Relaxed structures: F-43m ZnSe(100) on Pnma LaAsTe(001)

4 cells of ZnSe(100) on 2 of LaAsTe(001), with [01-1] along [100]; the film is strained by +4.8% and −1.1% in the plane and −2.0% along its normal. The learned potential PET-MAD placed the film on the substrate, for up to three pairs of terminations. DFT then relaxed up to 6 Å on each side of the interface, with the rest of the substrate held and the rest of the film rigid, and the same atoms of each slab alone.

The interface (20 As, 20 La, 28 Se, 20 Te and 28 Zn atoms), relaxed in r2SCAN+rVV10:
116
Lattice="0 7.8981 0 -8.3667 0 0 0 0 57.6" pbc="T T F"
Te -7.319 3.256 6.943
Te -3.135 3.256 6.943
La -5.221 5.448 7.53
La -1.038 5.448 7.53
As -5.231 0.599 8.165
As -1.048 0.599 8.165
As -7.319 7.234 9.077
As -3.136 7.234 9.077
La -7.321 2.127 10.227
La -3.137 2.127 10.227
Te -5.228 4.531 10.473
Te -1.045 4.531 10.473
Te -5.229 0.729 12.344
Te -1.046 0.729 12.344
La -7.321 6.134 12.29
La -3.138 6.134 12.29
As -7.321 3.251 13.505
As -3.138 3.251 13.505
As -5.229 4.647 14.304
As -1.046 4.647 14.304
La -5.229 1.764 15.52
La -1.046 1.764 15.52
Te -7.321 7.169 15.466
Te -3.138 7.169 15.466
Te -7.321 3.22 17.524
Te -3.138 3.22 17.524
La -5.229 5.713 17.47
La -1.046 5.713 17.47
As -5.229 0.698 18.685
As -1.046 0.698 18.685
As -7.321 7.2 19.484
As -3.138 7.2 19.484
Te -5.229 4.678 20.646
Te -1.046 4.678 20.646
La -7.321 2.185 20.7
La -3.138 2.185 20.7
Te -5.229 0.729 22.704
Te -1.046 0.729 22.704
La -7.321 6.134 22.65
La -3.138 6.134 22.65
As -7.321 3.251 23.865
As -3.138 3.251 23.865
As -5.229 4.647 24.665
As -1.046 4.647 24.665
Te -7.321 7.169 25.826
Te -3.138 7.169 25.826
La -5.229 1.764 25.88
La -1.046 1.764 25.88
Te -7.321 3.256 27.838
Te -3.137 3.256 27.838
La -5.229 5.723 27.833
La -1.045 5.722 27.849
As -5.228 0.681 29.015
As -1.044 0.684 29.036
As -7.315 7.212 29.888
As -3.142 7.212 29.888
La -7.3 2.213 30.931
La -3.154 2.213 30.931
Te -5.227 4.642 30.977
Te -1.043 4.575 31.082
Zn -5.222 6.223 33.068
Zn -1.04 3.432 33.431
Se -7.414 6.708 33.804
Se -3.029 6.708 33.805
Se -7.215 2.7 33.964
Se -3.232 2.699 33.965
Zn -7.271 4.825 35.326
Zn -3.172 4.825 35.327
Zn -7.305 0.651 35.361
Zn -3.138 0.651 35.361
Se -1.038 4.699 36.637
Se -5.222 0.749 36.687
Se -1.038 0.741 36.674
Se -5.222 4.71 36.688
Zn -5.221 2.718 38.109
Zn -1.038 2.722 38.089
Zn -5.221 6.687 38.118
Zn -1.038 6.672 38.099
Se -7.313 2.725 39.426
Se -3.129 2.725 39.426
Se -7.313 6.674 39.426
Se -3.129 6.674 39.426
Zn -7.313 0.751 40.858
Zn -3.13 0.751 40.858
Zn -7.313 4.7 40.858
Zn -3.13 4.7 40.858
Se -5.221 0.751 42.191
Se -1.038 0.751 42.191
Se -5.221 4.7 42.191
Se -1.038 4.7 42.191
Zn -5.221 2.725 43.622
Zn -1.038 2.725 43.622
Zn -5.221 6.674 43.622
Zn -1.038 6.674 43.622
Se -7.313 2.725 44.956
Se -3.129 2.725 44.956
Se -7.313 6.674 44.956
Se -3.129 6.674 44.956
Zn -7.313 0.751 46.387
Zn -3.13 0.751 46.387
Zn -7.313 4.7 46.387
Zn -3.13 4.7 46.387
Se -5.207 0.751 47.715
Se -1.053 0.75 47.719
Se -5.236 4.699 47.719
Se -1.023 4.7 47.715
Zn -5.217 2.724 49.165
Zn -1.035 2.727 49.166
Zn -5.218 6.676 49.166
Zn -1.034 6.673 49.165
Se -7.309 2.473 50.55
Se -3.126 6.422 50.55
Se -3.127 2.986 50.551
Se -7.311 6.935 50.551
Zn -3.137 0.755 50.678
Zn -7.321 4.704 50.678

The strained slab of F-43m ZnSe(100) alone (28 Se and 28 Zn atoms), relaxed in r2SCAN+rVV10:
56
Lattice="0 7.8981 0 -8.3667 0 0 0 0 30.24" pbc="T T F"
Se -7.144 2.719 6.728
Se -3.297 2.719 6.728
Zn -1.037 2.72 6.666
Se -7.481 6.668 6.728
Zn -5.221 6.669 6.666
Se -2.961 6.668 6.728
Zn -7.312 0.745 8.206
Zn -3.128 0.744 8.206
Zn -7.311 4.693 8.206
Zn -3.128 4.694 8.206
Se -5.219 0.737 9.56
Se -1.036 0.752 9.561
Se -5.219 4.701 9.561
Se -1.036 4.686 9.56
Zn -5.217 2.719 10.99
Zn -1.033 2.719 10.999
Zn -5.217 6.668 10.999
Zn -1.033 6.668 10.99
Se -7.308 2.719 12.316
Se -3.125 2.719 12.316
Se -7.308 6.668 12.316
Se -3.125 6.668 12.316
Zn -7.309 0.744 13.748
Zn -3.125 0.744 13.748
Zn -7.309 4.693 13.748
Zn -3.125 4.693 13.748
Se -5.217 0.744 15.081
Se -1.033 0.744 15.081
Se -5.217 4.693 15.081
Se -1.033 4.693 15.081
Zn -5.217 2.718 16.512
Zn -1.034 2.718 16.512
Zn -5.217 6.668 16.512
Zn -1.034 6.668 16.512
Se -7.308 2.719 17.846
Se -3.125 2.719 17.846
Se -7.308 6.668 17.846
Se -3.125 6.668 17.846
Zn -7.309 0.744 19.277
Zn -3.125 0.744 19.277
Zn -7.309 4.693 19.277
Zn -3.125 4.693 19.277
Se -5.202 0.745 20.605
Se -1.049 0.744 20.609
Se -5.232 4.693 20.609
Se -1.019 4.694 20.605
Zn -5.213 2.717 22.055
Zn -1.031 2.72 22.056
Zn -5.214 6.67 22.056
Zn -1.029 6.667 22.055
Se -7.305 2.466 23.44
Se -3.123 2.98 23.441
Se -3.122 6.415 23.44
Se -7.306 6.929 23.441
Zn -3.133 0.748 23.568
Zn -7.316 4.697 23.568

The interface (20 As, 20 La, 28 Se, 20 Te and 28 Zn atoms), relaxed in r2SCAN+rVV10:
116
Lattice="0 7.8981 0 -8.3667 0 0 0 0 60.48" pbc="T T F"
Te -7.319 3.256 7.519
Te -3.135 3.256 7.519
La -5.221 5.448 8.107
La -1.038 5.448 8.107
As -5.231 0.599 8.741
As -1.048 0.599 8.741
As -7.319 7.234 9.654
As -3.136 7.234 9.654
La -7.321 2.127 10.803
La -3.137 2.127 10.803
Te -5.228 4.531 11.05
Te -1.045 4.531 11.05
Te -5.229 0.729 12.92
Te -1.046 0.729 12.92
La -7.321 6.134 12.867
La -3.138 6.134 12.867
As -7.321 3.251 14.082
As -3.138 3.251 14.082
As -5.229 4.647 14.881
As -1.046 4.647 14.881
Te -7.321 7.169 16.043
Te -3.138 7.169 16.043
La -5.229 1.764 16.096
La -1.046 1.764 16.096
La -5.229 5.713 18.047
La -1.046 5.713 18.047
Te -7.321 3.22 18.1
Te -3.138 3.22 18.1
As -5.229 0.698 19.262
As -1.046 0.698 19.262
As -7.321 7.2 20.061
As -3.138 7.2 20.061
Te -5.229 4.678 21.223
Te -1.046 4.678 21.223
La -7.321 2.185 21.276
La -3.138 2.185 21.276
La -7.321 6.134 23.227
La -3.138 6.134 23.227
Te -5.229 0.729 23.28
Te -1.046 0.729 23.28
As -7.321 3.251 24.442
As -3.138 3.251 24.442
As -5.229 4.647 25.241
As -1.046 4.647 25.241
Te -7.321 7.169 26.403
Te -3.138 7.169 26.403
La -5.229 1.764 26.456
La -1.046 1.764 26.456
La -5.228 5.735 28.441
La -1.045 5.723 28.384
Te -7.317 3.272 28.453
Te -3.139 3.272 28.453
As -5.226 0.67 29.532
As -1.044 0.671 29.548
As -7.371 7.188 30.404
As -3.084 7.189 30.403
La -7.3 2.123 31.506
La -3.151 2.122 31.507
Te -1.042 4.916 31.673
Te -5.225 4.534 31.904
Se -5.223 0.281 33.173
Se -1.04 2.204 33.612
Zn -5.222 5.819 34.138
Zn -1.038 4.681 34.274
Zn -5.211 1.145 35.267
Zn -1.03 1.089 35.587
Se -7.301 5.23 35.76
Se -3.134 5.229 35.761
Se -7.233 1.229 36.559
Se -3.193 1.228 36.561
Zn -7.284 3.484 37.518
Zn -3.145 3.484 37.52
Zn -7.304 6.904 37.567
Zn -3.125 6.902 37.568
Se -1.031 3.277 38.841
Se -5.215 3.271 38.874
Se -5.215 7.094 38.891
Se -1.031 7.117 38.877
Zn -5.215 1.238 40.311
Zn -1.031 1.238 40.311
Zn -5.215 5.187 40.311
Zn -1.031 5.187 40.311
Se -7.306 1.238 41.644
Se -3.123 1.238 41.644
Se -7.306 5.187 41.644
Se -3.123 5.187 41.644
Zn -7.307 3.212 43.076
Zn -3.123 3.212 43.076
Zn -7.307 7.161 43.076
Zn -3.123 7.161 43.076
Se -5.214 3.212 44.409
Se -1.031 3.212 44.409
Se -5.214 7.162 44.409
Se -1.031 7.162 44.409
Zn -5.215 1.238 45.84
Zn -1.031 1.238 45.84
Zn -5.215 5.187 45.84
Zn -1.031 5.187 45.84
Se -7.306 1.238 47.174
Se -3.123 1.238 47.174
Se -7.306 5.187 47.174
Se -3.123 5.187 47.174
Zn -7.303 3.187 48.603
Zn -3.121 3.238 48.599
Zn -3.12 7.136 48.603
Zn -7.304 7.187 48.599
Se -5.21 3.214 49.953
Se -1.032 3.218 49.951
Se -5.215 7.167 49.951
Se -1.026 7.163 49.953
Zn -4.654 1.242 51.278
Zn -1.585 1.246 51.274
Zn -5.768 5.195 51.274
Zn -0.471 5.191 51.278
Se -3.117 1.227 52.972
Se -7.3 5.176 52.972

The strained slab of F-43m ZnSe(100) alone (28 Se and 28 Zn atoms), relaxed in r2SCAN+rVV10:
56
Lattice="0 7.8981 0 -8.3667 0 0 0 0 33.6" pbc="T T F"
Se -1.033 3.221 6.888
Se -5.216 7.171 6.886
Zn -5.211 0.776 8.616
Zn -1.029 1.722 8.62
Zn -1.028 4.726 8.616
Zn -5.213 5.672 8.62
Se -7.303 1.25 9.85
Se -3.123 1.253 9.851
Se -7.306 5.202 9.851
Se -3.12 5.199 9.85
Zn -7.276 3.226 11.298
Zn -3.142 3.226 11.302
Zn -7.326 7.175 11.302
Zn -3.092 7.175 11.298
Se -5.211 3.225 12.633
Se -1.026 3.224 12.61
Se -5.209 7.173 12.61
Se -1.027 7.174 12.633
Zn -5.207 1.25 14.052
Zn -1.023 1.25 14.052
Zn -5.207 5.199 14.052
Zn -1.023 5.199 14.052
Se -7.298 1.25 15.385
Se -3.115 1.25 15.385
Se -7.298 5.199 15.385
Se -3.115 5.199 15.385
Zn -7.298 3.224 16.817
Zn -3.115 3.224 16.817
Zn -7.298 7.173 16.817
Zn -3.115 7.173 16.817
Se -5.206 3.225 18.15
Se -1.023 3.225 18.15
Se -5.206 7.174 18.15
Se -1.023 7.174 18.15
Zn -5.207 1.25 19.581
Zn -1.023 1.25 19.581
Zn -5.207 5.199 19.581
Zn -1.023 5.199 19.581
Se -7.298 1.25 20.915
Se -3.115 1.25 20.915
Se -7.298 5.199 20.915
Se -3.115 5.199 20.915
Zn -7.295 3.199 22.344
Zn -3.113 3.251 22.34
Zn -3.111 7.148 22.344
Zn -7.296 7.2 22.34
Se -5.202 3.226 23.694
Se -1.023 3.23 23.692
Se -5.207 7.179 23.692
Se -1.018 7.175 23.694
Zn -4.646 1.254 25.019
Zn -1.577 1.258 25.015
Zn -5.76 5.207 25.015
Zn -0.463 5.204 25.019
Se -3.108 1.239 26.714
Se -7.292 5.188 26.714
